Relaxed point defects in KCdB3O6 (C2/c)

Each is one defect in a periodic cell, named by the atoms that it adds and removes. Nearby atoms may have rearranged, and its site needn't be the most stable one. Unless it was free, the lattice is the bulk crystal's, which may come from another functional.

O in place of one K atom (B36Cd12K11O73, charge -1), relaxed in r2SCAN:
132
Lattice="-10.8043 -6.6378 0.0472 -10.8043 6.6378 0.0472 -0.0544 -6.6378 -11.9344" pbc="T T T"
O -9.953 -7.564 -11.201
O -2.779 -7.615 -11.181
O -17.287 -7.495 -11.135
O -8.052 -8.98 -10.993
O -15.449 -8.956 -10.89
O -11.766 -2.48 -10.866
B -8.688 -7.751 -10.843
B -16.005 -7.678 -10.824
B -12.31 -1.19 -10.788
O -13.602 -10.428 -10.556
O -9.896 -3.947 -10.586
B -14.13 -9.231 -10.474
B -6.774 -9.228 -10.493
Cd -3.713 -5.731 -10.48
O -17.024 -3.789 -10.47
B -10.446 -2.758 -10.464
O -15.196 -6.627 -10.395
Cd -10.973 -5.821 -10.395
Cd -18.199 -5.595 -10.406
K -7.212 -3.472 -10.366
O -7.929 -6.7 -10.305
K -14.379 -3.517 -10.325
O -11.502 -0.172 -10.307
O -13.406 -8.146 -9.959
O -6.058 -8.141 -9.965
B -13.87 -6.837 -9.996
B -6.58 -6.843 -9.98
O -9.706 -1.698 -9.936
B -10.169 -0.377 -9.941
O -13.087 -5.807 -9.664
O -5.821 -5.781 -9.698
O -20.183 -6.012 -9.536
O -9.551 -10.163 -8.405
O -3.215 -5.647 -8.169
O -17.551 -5.59 -8.065
O -10.524 -5.635 -8.076
K -12.441 -9.971 -8.032
O -13.805 -1.37 -7.862
O -6.545 -1.315 -7.936
B -16.818 -6.664 -7.775
B -13.298 -0.07 -7.759
B -9.769 -6.665 -7.667
O -10.254 -7.956 -7.644
O -6.429 -3.645 -7.594
B -9.401 -9.067 -7.465
O -13.646 -3.694 -7.493
K -9.119 -3.382 -7.519
K -16.343 -3.201 -7.504
B -5.854 -2.459 -7.528
Cd -5.315 -5.488 -7.418
B -13.092 -2.497 -7.444
Cd -8.868 0.932 -7.408
O -15.496 -6.557 -7.329
O -8.446 -6.436 -7.255
Cd -12.628 -5.608 -7.346
O -11.999 0.082 -7.268
O -8.095 -8.786 -6.982
B -14.731 -7.671 -6.971
O -11.784 -2.284 -6.975
O -4.546 -2.285 -7.047
B -7.593 -7.494 -6.945
O -20.816 -3.682 -6.874
B -11.204 -1.009 -6.943
O -6.301 -7.306 -6.657
O -13.446 -7.546 -6.647
O -9.911 -0.877 -6.646
O -4.549 -5.613 -5.21
O -8.129 0.883 -5.223
O -11.792 -5.669 -5.136
O -17.115 -4.267 -4.882
O -9.918 -4.234 -4.88
O -2.661 -4.211 -4.904
B -6.851 1.082 -4.895
B -10.508 -5.501 -4.817
B -14.068 1.169 -4.83
Cd -12.629 -7.609 -4.454
B -15.799 -3.986 -4.474
B -8.588 -4.007 -4.478
O -15.278 -2.779 -4.537
O -8.023 -2.817 -4.529
Cd -9.135 -0.952 -4.459
O -6.027 0.043 -4.474
O -9.725 -6.565 -4.38
K -12.6 -3.146 -4.362
K -5.315 -3.076 -4.408
O -0.754 -2.836 -4.435
Cd -16.308 -0.858 -4.444
O -13.314 0.081 -4.398
B -12.137 2.62 -4.448
K -19.69 -3.159 -4.328
B -4.698 0.252 -4.081
B -8.377 -6.408 -4.041
O -15.043 -5.067 -3.996
O -7.86 -5.112 -4.027
B -11.962 0.203 -4.047
O -11.419 1.487 -4.037
O -3.93 -0.786 -3.754
O -11.24 -0.87 -3.736
O -18.428 -0.826 -3.689
O -8.698 -0.962 -2.186
O -15.899 -0.988 -2.139
O -1.414 -1.023 -2.136
O -15.616 1.365 -1.907
O -8.401 1.393 -1.947
O -12.069 -5.307 -1.765
B -15.146 0.055 -1.789
B -7.949 0.078 -1.828
B -11.52 -6.585 -1.716
O -11.877 -2.966 -1.663
K -7.313 -3.268 -1.586
O -4.583 -2.951 -1.621
K -10.883 3.254 -1.55
O -8.178 3.704 -1.552
B -11.318 -4.151 -1.5
K -14.538 -3.336 -1.496
B -14.868 2.474 -1.501
B -7.658 2.494 -1.507
Cd -10.785 -1.145 -1.363
Cd -3.525 -1.067 -1.445
Cd -18.016 -0.994 -1.374
O -10.2 -6.715 -1.275
O -13.852 -0.135 -1.305
O -6.654 -0.121 -1.339
O -9.969 -4.331 -1.167
B -9.409 -5.595 -1.02
B -13.019 0.933 -0.986
B -5.817 0.939 -1.008
O -13.567 2.226 -1.03
O -6.361 2.232 -1.031
O -11.736 0.758 -0.688
O -4.53 0.762 -0.72
O -18.918 0.903 -0.673

O in place of one K atom (B36Cd12K11O73, charge -2, atomic moments summing to 0.9 μB), loosely relaxed in r2SCAN:
132
Lattice="-10.8043 -6.6378 0.0472 -10.8043 6.6378 0.0472 -0.0544 -6.6378 -11.9344" pbc="T T T"
O -10.036 -7.625 -11.237
O -8.076 -8.958 -11.135
O -2.945 -7.701 -11.121
O -17.296 -7.473 -11.06
B -8.749 -7.769 -10.908
O -15.502 -8.991 -10.767
O -11.864 -2.479 -10.788
B -12.459 -1.211 -10.766
O -13.632 -10.47 -10.716
B -16.02 -7.692 -10.748
B -14.146 -9.278 -10.5
B -6.849 -9.234 -10.522
Cd -3.799 -5.741 -10.452
O -9.936 -3.855 -10.469
O -17.07 -3.779 -10.544
O -15.164 -6.657 -10.378
O -8.027 -6.701 -10.36
Cd -10.939 -5.793 -10.399
Cd -18.298 -5.556 -10.361
B -10.523 -2.676 -10.407
O -11.68 -0.133 -10.377
K -7.239 -3.442 -10.302
K -14.43 -3.606 -10.216
O -13.363 -8.199 -10.073
B -13.829 -6.891 -10.023
B -6.693 -6.855 -9.957
O -9.805 -1.559 -9.975
B -10.329 -0.262 -10.022
O -6.2 -8.162 -9.884
K -11.156 -10.037 -9.68
O -13.05 -5.866 -9.672
O -20.403 -5.831 -9.687
O -5.929 -5.797 -9.682
O -8.636 -10.028 -8.541
O -3.265 -5.708 -8.215
O -17.672 -5.701 -8.148
O -10.487 -5.709 -8.123
O -10.006 -8.047 -7.992
O -6.58 -1.413 -7.981
O -13.797 -1.414 -7.859
B -16.914 -6.742 -7.822
B -9.675 -6.744 -7.787
B -13.307 -0.1 -7.805
B -9.21 -9.208 -7.513
O -6.421 -3.703 -7.523
K -9.13 -3.405 -7.516
K -16.563 -3.253 -7.502
B -5.875 -2.502 -7.469
O -15.611 -6.565 -7.351
Cd -12.568 -5.657 -7.355
Cd -5.3 -5.531 -7.366
O -13.59 -3.726 -7.447
B -13.052 -2.52 -7.446
O -11.994 0.08 -7.378
Cd -9.01 1.172 -7.443
O -8.417 -6.423 -7.233
O -11.726 -2.276 -7.029
B -11.172 -0.982 -7.035
B -14.824 -7.631 -6.902
O -20.841 -3.591 -6.871
O -4.618 -2.254 -6.907
B -7.606 -7.469 -6.774
O -9.881 -0.799 -6.755
O -18.945 -2.068 -6.554
O -13.563 -7.431 -6.534
O -6.294 -7.271 -6.533
O -8.09 0.91 -5.246
O -11.754 -5.718 -5.124
O -4.546 -5.621 -5.125
O -17.066 -4.261 -4.881
O -9.897 -4.267 -4.897
B -6.823 1.095 -4.899
B -10.479 -5.537 -4.787
B -14.061 1.168 -4.776
O -2.69 -4.203 -4.736
O -8.022 -2.822 -4.582
Cd -9.1 -0.931 -4.566
B -8.575 -4.015 -4.491
O -6.021 0.045 -4.453
O -13.265 0.064 -4.466
Cd -12.669 -7.629 -4.424
B -15.767 -3.994 -4.424
K -12.555 -3.155 -4.418
K -5.309 -3.099 -4.379
O -15.242 -2.787 -4.417
Cd -16.295 -0.882 -4.374
O -9.7 -6.568 -4.275
K -19.75 -3.194 -4.299
B -12.151 2.63 -4.347
O -0.799 -2.824 -4.219
B -11.919 0.201 -4.116
O -11.389 1.484 -4.061
O -7.846 -5.095 -3.981
B -4.7 0.238 -4.037
B -8.353 -6.398 -3.947
O -15.026 -5.088 -3.949
O -11.191 -0.879 -3.823
O -3.954 -0.807 -3.687
O -18.399 -0.801 -3.562
O -8.69 -0.94 -2.25
O -15.864 -1.03 -2.041
O -1.472 -0.988 -2.032
B -7.952 0.096 -1.86
O -8.422 1.411 -1.917
O -12.066 -5.261 -1.79
O -15.632 1.327 -1.81
B -11.559 -6.555 -1.663
O -11.849 -2.925 -1.689
B -15.124 0.03 -1.721
K -7.32 -3.287 -1.623
O -4.626 -2.981 -1.608
B -11.311 -4.117 -1.505
K -14.523 -3.382 -1.498
Cd -10.778 -1.066 -1.475
B -14.895 2.457 -1.451
K -10.905 3.34 -1.487
Cd -3.584 -1.098 -1.407
O -6.657 -0.105 -1.376
B -7.683 2.505 -1.45
O -8.21 3.711 -1.44
Cd -17.99 -1.007 -1.3
O -13.8 -0.122 -1.305
O -10.246 -6.693 -1.199
O -9.987 -4.313 -1.092
B -9.433 -5.589 -0.966
B -5.832 0.948 -1
B -12.997 0.968 -0.979
O -13.586 2.241 -0.98
O -6.381 2.236 -0.992
O -11.702 0.824 -0.71
O -4.549 0.765 -0.702
O -18.939 0.903 -0.648

O in place of one Cd atom (B36Cd11K12O73, charge +2), loosely relaxed in r2SCAN:
132
Lattice="-10.8043 -6.6378 0.0472 -10.8043 6.6378 0.0472 -0.0544 -6.6378 -11.9344" pbc="T T T"
O -9.91 -7.665 -11.272
O -2.7 -7.501 -11.292
O -17.106 -7.571 -11.101
O -8.064 -9.107 -10.907
B -8.655 -7.843 -10.857
O -11.702 -2.368 -10.899
O -15.273 -9.048 -10.823
B -12.246 -1.087 -10.848
B -15.833 -7.771 -10.747
O -9.83 -3.826 -10.654
O -13.405 -10.508 -10.522
B -13.93 -9.296 -10.49
B -6.745 -9.333 -10.472
Cd -10.797 -5.787 -10.503
O -16.998 -3.893 -10.457
B -10.385 -2.645 -10.477
K -10.719 -10.198 -10.354
Cd -3.742 -5.709 -10.398
O -11.456 -0.055 -10.353
O -7.912 -6.791 -10.324
O -15.032 -6.737 -10.261
Cd -18.102 -5.752 -10.337
K -14.31 -3.528 -10.328
K -7.15 -3.507 -10.3
O -13.142 -8.197 -10.13
O -6.022 -8.223 -10.011
B -13.672 -6.919 -10.004
B -6.564 -6.936 -9.977
O -9.671 -1.582 -9.9
B -10.142 -0.269 -9.921
O -12.905 -5.854 -9.695
O -5.837 -5.868 -9.634
O -20.191 -5.861 -9.526
O -10.32 -5.552 -8.258
O -3.285 -5.643 -8.132
O -10.076 -7.908 -8.045
O -17.676 -5.572 -8.015
B -9.598 -6.61 -7.869
O -13.741 -1.36 -7.946
O -6.629 -1.294 -7.848
B -13.318 -0.046 -7.753
B -16.936 -6.632 -7.672
O -13.476 -3.679 -7.601
K -1.929 -3.338 -7.571
O -10.018 -10.205 -7.504
B -9.424 -9.023 -7.518
Cd -12.448 -5.598 -7.48
O -6.416 -3.622 -7.549
K -16.225 -3.288 -7.456
K -9.092 -3.195 -7.511
B -12.987 -2.456 -7.509
B -5.879 -2.417 -7.48
Cd -5.406 -5.506 -7.361
O -8.345 -6.449 -7.275
Cd -8.981 1.174 -7.34
O -15.636 -6.458 -7.209
O -12.045 0.172 -7.22
B -14.786 -7.557 -7.078
O -13.47 -7.459 -7.091
O -4.562 -2.204 -7.056
O -8.132 -8.818 -7
O -11.721 -2.188 -6.968
B -7.555 -7.547 -6.946
B -11.205 -0.892 -6.903
O -6.266 -7.403 -6.624
O -9.921 -0.698 -6.599
O -11.634 -5.818 -5.466
O -4.593 -5.5 -5.155
O -8.265 1.095 -5.165
B -10.421 -5.562 -4.998
O -9.896 -4.262 -5.017
O -17.172 -4.135 -4.872
B -6.975 1.251 -4.839
B -14.146 1.292 -4.705
O -2.778 -4.035 -4.617
O -15.235 -2.771 -4.593
O -8.097 -2.753 -4.595
B -8.621 -3.961 -4.518
K -12.564 -3.256 -4.477
Cd -9.101 -0.838 -4.459
O -9.647 -6.569 -4.413
B -15.859 -3.921 -4.413
K -5.383 -2.916 -4.371
Cd -16.245 -0.849 -4.433
O -13.339 0.221 -4.353
O -6.234 0.182 -4.36
K -19.705 -2.94 -4.339
B -12.309 2.713 -4.12
B -8.331 -6.327 -3.992
B -11.996 0.318 -3.988
O -7.892 -5.005 -3.935
O -11.492 1.649 -3.879
O -11.626 3.927 -3.901
O -15.228 -4.986 -3.765
O -1.651 -1.536 -3.762
B -4.936 0.35 -3.832
O -11.247 -0.741 -3.736
O -18.346 -0.709 -3.611
O -4.288 -0.702 -3.374
O -11.95 -5.464 -2.252
O -1.485 -1.236 -2.347
O -15.83 -1.095 -2.15
O -8.646 -1.027 -2.203
B -11.461 -6.712 -2.059
O -8.401 1.333 -1.928
O -11.782 -3.131 -1.798
B -7.927 0.026 -1.798
O -15.606 1.245 -1.799
B -11.269 -4.335 -1.696
B -15.101 -0.051 -1.746
O -8.162 3.666 -1.672
K -7.321 -3.462 -1.536
K -14.505 -3.397 -1.513
O -4.594 -3.077 -1.467
Cd -10.773 -1.216 -1.456
B -7.665 2.453 -1.522
O -10.283 -6.964 -1.432
B -14.855 2.358 -1.412
K -10.751 3.087 -1.356
Cd -17.894 -1.127 -1.332
Cd -3.736 -1.117 -1.315
O -13.804 -0.243 -1.273
O -6.658 -0.148 -1.235
O -10.052 -4.607 -1.062
B -9.479 -5.876 -0.993
B -12.98 0.834 -0.966
O -13.521 2.124 -1.023
O -6.4 2.22 -0.959
B -5.861 0.939 -0.89
O -11.69 0.653 -0.68
O -4.575 0.775 -0.554
O -19.039 0.597 -0.536

O in place of one Cd atom (B36Cd11K12O73, charge -2), loosely relaxed in r2SCAN:
132
Lattice="-10.8043 -6.6378 0.0472 -10.8043 6.6378 0.0472 -0.0544 -6.6378 -11.9344" pbc="T T T"
O -9.932 -7.559 -11.275
O -17.177 -7.439 -11.057
O -2.899 -7.598 -10.985
O -8.073 -8.972 -10.874
B -8.67 -7.708 -10.892
O -15.367 -8.929 -10.752
B -15.89 -7.632 -10.753
B -12.39 -1.086 -10.774
O -11.787 -2.355 -10.732
Cd -10.807 -5.628 -10.575
O -9.811 -3.688 -10.6
O -13.526 -10.418 -10.461
B -14.011 -9.194 -10.466
B -10.427 -2.529 -10.457
O -11.572 0.017 -10.504
K -10.87 -9.984 -10.353
O -15.045 -6.59 -10.401
O -7.921 -6.619 -10.449
Cd -3.762 -5.673 -10.381
Cd -18.187 -5.582 -10.372
B -6.8 -9.182 -10.313
K -14.374 -3.503 -10.297
K -7.156 -3.344 -10.312
O -13.187 -8.091 -10.236
O -17.059 -3.74 -10.174
B -13.676 -6.79 -10.129
B -10.242 -0.114 -10.105
B -6.619 -6.761 -9.962
O -9.71 -1.406 -10.025
O -6.122 -8.057 -9.834
O -12.907 -5.743 -9.845
O -20.322 -5.678 -9.746
O -5.895 -5.693 -9.627
O -10.295 -5.593 -8.348
O -10.114 -7.953 -8.12
O -17.872 -5.717 -8.057
O -3.3 -5.67 -8.071
B -9.599 -6.665 -7.981
O -13.87 -1.395 -7.751
O -6.734 -1.433 -7.834
O -10.073 -10.26 -7.678
B -17.101 -6.744 -7.69
B -13.362 -0.097 -7.72
B -9.483 -9.085 -7.607
O -8.301 -6.546 -7.467
Cd -12.425 -5.615 -7.491
O -13.615 -3.737 -7.52
K -9.125 -3.298 -7.548
K -16.328 -3.478 -7.41
B -13.101 -2.526 -7.446
B -5.941 -2.502 -7.38
Cd -9.152 1.107 -7.407
O -13.592 -7.396 -7.26
Cd -5.419 -5.616 -7.346
O -6.454 -3.721 -7.342
O -12.022 0.067 -7.349
O -15.812 -6.504 -7.244
K -1.91 -3.232 -7.244
O -8.19 -8.904 -7.074
B -14.88 -7.55 -7.138
O -11.766 -2.298 -7.063
B -7.577 -7.649 -7.032
O -4.627 -2.215 -7.019
B -11.219 -1.019 -7.011
O -9.936 -0.838 -6.697
O -6.314 -7.527 -6.623
O -11.445 -5.62 -5.543
O -8.425 1.122 -5.202
B -10.241 -5.455 -5.074
O -15.327 0.831 -5.147
O -9.682 -4.147 -4.966
O -0.87 -2.262 -4.966
B -14.028 0.84 -4.868
O -17.274 -4.195 -4.804
B -7.144 1.212 -4.839
O -13.341 2.058 -4.824
O -9.402 -6.483 -4.616
O -13.34 -0.337 -4.571
B -8.409 -3.881 -4.47
Cd -9.131 -0.909 -4.512
K -12.65 -3.61 -4.392
K -5.15 -3.239 -4.395
O -15.277 -2.96 -4.393
K -19.765 -2.739 -4.38
O -7.874 -2.674 -4.44
Cd -16.23 -1.049 -4.411
O -6.443 0.102 -4.402
B -15.966 -4.086 -4.297
B -12.096 2.111 -4.227
B -8.155 -6.268 -4.067
O -11.351 3.204 -4.068
O -7.671 -4.965 -3.968
B -12.046 -0.297 -4.036
O -11.289 -1.365 -3.833
B -5.148 0.142 -3.832
O -15.396 -5.198 -3.695
O -11.537 0.959 -3.723
O -18.231 -0.669 -3.591
O -4.542 -0.929 -3.4
O -8.752 -0.793 -2.229
O -15.742 -0.995 -2.063
O -8.393 1.553 -1.95
O -11.971 -5.282 -1.804
B -14.999 0.072 -1.777
B -7.985 0.226 -1.838
O -15.525 1.365 -1.782
B -11.442 -6.572 -1.591
K -7.234 -3.039 -1.619
O -1.372 -1.018 -1.577
K -14.533 -3.4 -1.477
Cd -10.801 -1.113 -1.467
O -13.644 -0.074 -1.462
B -7.621 2.626 -1.49
K -10.772 3.391 -1.451
O -8.089 3.856 -1.546
B -11.279 -4.133 -1.435
O -11.89 -2.962 -1.407
Cd -3.534 -1.026 -1.437
O -10.047 -6.636 -1.349
Cd -17.874 -0.873 -1.333
O -6.722 -0.022 -1.295
B -14.806 2.482 -1.325
O -4.569 -2.98 -1.247
O -9.924 -4.266 -1.067
B -12.86 1.006 -1.056
B -9.297 -5.517 -1.035
O -13.455 2.261 -0.987
O -6.357 2.314 -0.959
B -5.855 1.001 -0.919
O -11.573 0.84 -0.77
O -18.802 1.035 -0.673
O -4.596 0.78 -0.563

O in place of one Cd atom (B36Cd11K12O73, charge +1, atomic moments summing to 0.9 μB), loosely relaxed in r2SCAN:
132
Lattice="-10.8043 -6.6378 0.0472 -10.8043 6.6378 0.0472 -0.0544 -6.6378 -11.9344" pbc="T T T"
O -2.706 -7.535 -11.291
O -9.936 -7.678 -11.241
O -17.124 -7.604 -11.1
O -8.086 -9.118 -10.896
O -11.701 -2.389 -10.89
O -15.281 -9.068 -10.824
B -8.675 -7.853 -10.841
B -12.255 -1.109 -10.839
B -15.849 -7.794 -10.749
O -9.822 -3.838 -10.654
O -13.403 -10.516 -10.526
B -13.936 -9.31 -10.485
B -6.761 -9.346 -10.477
Cd -10.812 -5.787 -10.496
O -17.009 -3.901 -10.493
B -10.377 -2.656 -10.483
K -10.726 -10.216 -10.351
Cd -3.732 -5.731 -10.402
O -15.056 -6.753 -10.272
O -7.926 -6.802 -10.318
Cd -18.096 -5.774 -10.329
K -14.33 -3.526 -10.34
K -7.142 -3.535 -10.307
O -11.469 -0.077 -10.34
O -13.163 -8.204 -10.113
O -6.041 -8.24 -10.004
B -13.691 -6.921 -10.016
B -6.573 -6.946 -9.976
O -9.658 -1.586 -9.932
B -10.14 -0.273 -9.939
O -12.932 -5.85 -9.732
O -20.191 -5.865 -9.558
O -5.842 -5.882 -9.641
O -10.347 -5.539 -8.231
O -3.289 -5.622 -8.107
O -10.109 -7.897 -8.007
O -17.674 -5.564 -8.016
O -13.759 -1.34 -7.923
B -9.626 -6.598 -7.848
O -6.625 -1.285 -7.848
B -16.935 -6.62 -7.666
B -13.327 -0.026 -7.727
O -13.497 -3.663 -7.613
O -6.417 -3.615 -7.562
K -1.935 -3.318 -7.58
O -10.022 -10.204 -7.505
B -9.44 -9.016 -7.51
Cd -12.483 -5.588 -7.501
K -16.24 -3.275 -7.457
K -9.083 -3.18 -7.512
B -13.002 -2.443 -7.513
B -5.878 -2.41 -7.481
Cd -5.403 -5.499 -7.37
O -8.365 -6.436 -7.27
Cd -8.976 1.169 -7.338
O -15.636 -6.453 -7.193
O -12.052 0.179 -7.197
B -14.782 -7.549 -7.053
O -8.142 -8.805 -7.007
O -13.468 -7.442 -7.042
O -11.727 -2.183 -6.988
O -4.563 -2.196 -7.047
B -7.567 -7.531 -6.95
B -11.203 -0.887 -6.91
O -6.279 -7.387 -6.629
O -9.919 -0.706 -6.612
O -11.636 -5.774 -5.432
O -4.59 -5.492 -5.14
O -8.238 1.102 -5.146
B -10.411 -5.529 -4.967
O -9.886 -4.235 -4.999
O -17.16 -4.118 -4.854
B -6.951 1.258 -4.819
B -14.143 1.295 -4.695
O -2.766 -4.034 -4.618
O -15.224 -2.744 -4.626
O -8.065 -2.743 -4.592
B -8.596 -3.942 -4.513
K -12.575 -3.212 -4.472
Cd -9.083 -0.826 -4.452
O -9.655 -6.548 -4.393
B -15.834 -3.901 -4.438
K -19.689 -2.957 -4.353
K -5.366 -2.876 -4.366
Cd -16.259 -0.839 -4.437
O -13.337 0.224 -4.335
O -6.193 0.197 -4.348
B -12.293 2.711 -4.13
B -8.327 -6.323 -3.987
B -11.988 0.316 -3.99
O -7.884 -5.004 -3.939
B -4.876 0.366 -3.868
O -11.476 1.646 -3.895
O -11.609 3.924 -3.91
O -15.169 -4.965 -3.827
O -1.64 -1.54 -3.757
O -11.241 -0.743 -3.739
O -18.352 -0.713 -3.617
O -4.202 -0.67 -3.423
O -1.462 -1.25 -2.342
O -11.94 -5.473 -2.249
O -8.653 -1.049 -2.164
O -15.828 -1.114 -2.145
B -11.451 -6.72 -2.049
O -8.421 1.311 -1.898
O -11.78 -3.139 -1.798
B -7.933 0.006 -1.771
O -15.604 1.228 -1.813
B -11.263 -4.341 -1.696
B -15.101 -0.069 -1.747
O -8.176 3.649 -1.689
K -7.317 -3.462 -1.53
K -14.508 -3.418 -1.508
O -4.6 -3.091 -1.5
B -7.676 2.437 -1.529
O -10.274 -6.967 -1.418
Cd -10.769 -1.224 -1.448
B -14.86 2.347 -1.431
K -10.753 3.077 -1.355
Cd -17.9 -1.145 -1.336
Cd -3.753 -1.11 -1.335
O -13.804 -0.255 -1.267
O -6.654 -0.155 -1.23
O -10.044 -4.61 -1.067
B -9.463 -5.876 -0.995
B -12.98 0.826 -0.973
O -13.526 2.116 -1.033
O -6.401 2.217 -0.989
B -5.851 0.936 -0.904
O -11.688 0.651 -0.699
O -19.018 0.601 -0.559
O -4.572 0.789 -0.566

O in place of one Cd atom (B36Cd11K12O73, charge -1, atomic moments summing to 0.8 μB), relaxed in r2SCAN:
132
Lattice="-10.8043 -6.6378 0.0472 -10.8043 6.6378 0.0472 -0.0544 -6.6378 -11.9344" pbc="T T T"
O -9.964 -7.557 -11.232
O -17.173 -7.457 -11.062
O -2.858 -7.556 -11.029
B -8.689 -7.7 -10.88
O -8.1 -8.967 -10.848
O -15.338 -8.932 -10.805
B -15.878 -7.639 -10.787
B -12.359 -1.051 -10.765
O -11.766 -2.323 -10.727
B -13.992 -9.179 -10.474
O -7.927 -6.605 -10.486
Cd -10.821 -5.62 -10.54
O -9.821 -3.684 -10.525
O -11.54 0.044 -10.473
O -13.502 -10.403 -10.384
O -15.043 -6.588 -10.44
Cd -3.77 -5.658 -10.408
B -10.419 -2.514 -10.401
K -10.813 -9.994 -10.341
B -6.813 -9.175 -10.314
Cd -18.16 -5.6 -10.344
K -14.379 -3.463 -10.315
K -7.165 -3.337 -10.309
O -13.175 -8.072 -10.249
B -13.677 -6.772 -10.156
O -17.069 -3.731 -10.18
B -6.625 -6.749 -9.999
O -9.703 -1.396 -9.952
B -10.223 -0.1 -10.037
O -6.128 -8.044 -9.859
O -12.922 -5.722 -9.855
O -20.302 -5.667 -9.657
O -5.899 -5.68 -9.671
O -10.342 -5.672 -8.296
O -3.362 -5.739 -8.079
O -10.161 -8.031 -8.002
O -17.837 -5.713 -8.028
B -9.637 -6.736 -7.929
O -13.886 -1.456 -7.768
O -6.763 -1.436 -7.8
B -17.08 -6.762 -7.691
B -13.407 -0.152 -7.72
K -2.058 -3.386 -7.64
O -8.321 -6.61 -7.465
Cd -12.474 -5.681 -7.459
O -13.603 -3.786 -7.514
K -9.185 -3.346 -7.488
O -10.154 -10.3 -7.361
B -9.533 -9.134 -7.432
Cd -5.491 -5.636 -7.379
O -6.519 -3.74 -7.355
K -16.301 -3.48 -7.426
B -13.109 -2.572 -7.425
B -5.982 -2.53 -7.398
Cd -9.113 1.075 -7.366
O -15.764 -6.564 -7.308
O -12.076 0.043 -7.321
B -14.868 -7.633 -7.172
O -13.569 -7.514 -7.245
O -4.648 -2.285 -7.077
B -7.595 -7.694 -6.987
O -11.796 -2.31 -6.98
B -11.258 -1.025 -6.957
O -19.027 -2.307 -6.9
O -6.321 -7.556 -6.617
O -9.978 -0.832 -6.636
O -11.573 -5.702 -5.453
O -15.384 0.896 -5.153
O -8.293 1.022 -5.176
O -11.942 -8.747 -5.148
B -10.358 -5.555 -5.006
O -2.647 -4.375 -4.968
O -9.803 -4.243 -4.871
B -14.097 0.989 -4.885
B -6.994 1.123 -4.864
O -17.174 -4.258 -4.825
O -9.506 -6.603 -4.603
Cd -9.083 -0.945 -4.488
O -13.324 -0.098 -4.506
O -6.249 0.028 -4.477
B -8.521 -3.993 -4.391
K -12.548 -3.464 -4.371
K -5.301 -3.182 -4.407
O -15.238 -2.929 -4.382
O -7.977 -2.788 -4.365
Cd -16.249 -1.032 -4.412
B -12.221 2.356 -4.375
B -15.867 -4.094 -4.322
K -19.609 -3.023 -4.257
O -11.543 3.596 -4.245
B -8.252 -6.391 -4.057
B -12.013 -0.006 -4.04
O -7.779 -5.085 -3.92
B -4.949 0.123 -3.911
O -11.517 1.324 -3.876
O -15.252 -5.197 -3.75
O -11.256 -1.047 -3.776
O -18.303 -0.792 -3.621
O -4.305 -0.936 -3.502
O -8.698 -0.817 -2.193
O -15.753 -0.943 -2.094
O -8.348 1.534 -1.948
O -11.943 -5.297 -1.813
B -15.001 0.116 -1.795
B -7.923 0.207 -1.835
O -15.506 1.415 -1.832
B -11.404 -6.589 -1.655
O -1.317 -1.049 -1.73
K -7.229 -3.093 -1.56
B -11.247 -4.148 -1.457
K -14.504 -3.346 -1.521
O -11.838 -2.964 -1.506
B -7.586 2.609 -1.471
O -8.08 3.83 -1.511
O -10.012 -6.649 -1.39
Cd -10.769 -1.103 -1.431
Cd -3.477 -1.002 -1.447
O -13.656 -0.048 -1.438
B -14.786 2.527 -1.365
K -10.748 3.387 -1.385
O -4.549 -2.938 -1.267
Cd -17.878 -0.883 -1.338
O -6.638 -0.022 -1.341
B -12.855 1.031 -1.068
B -9.279 -5.537 -1.017
O -9.913 -4.288 -1.025
B -5.789 1.011 -0.954
O -13.429 2.301 -1.048
O -6.314 2.315 -0.963
O -11.563 0.863 -0.797
O -4.523 0.812 -0.613
O -18.793 1.007 -0.628
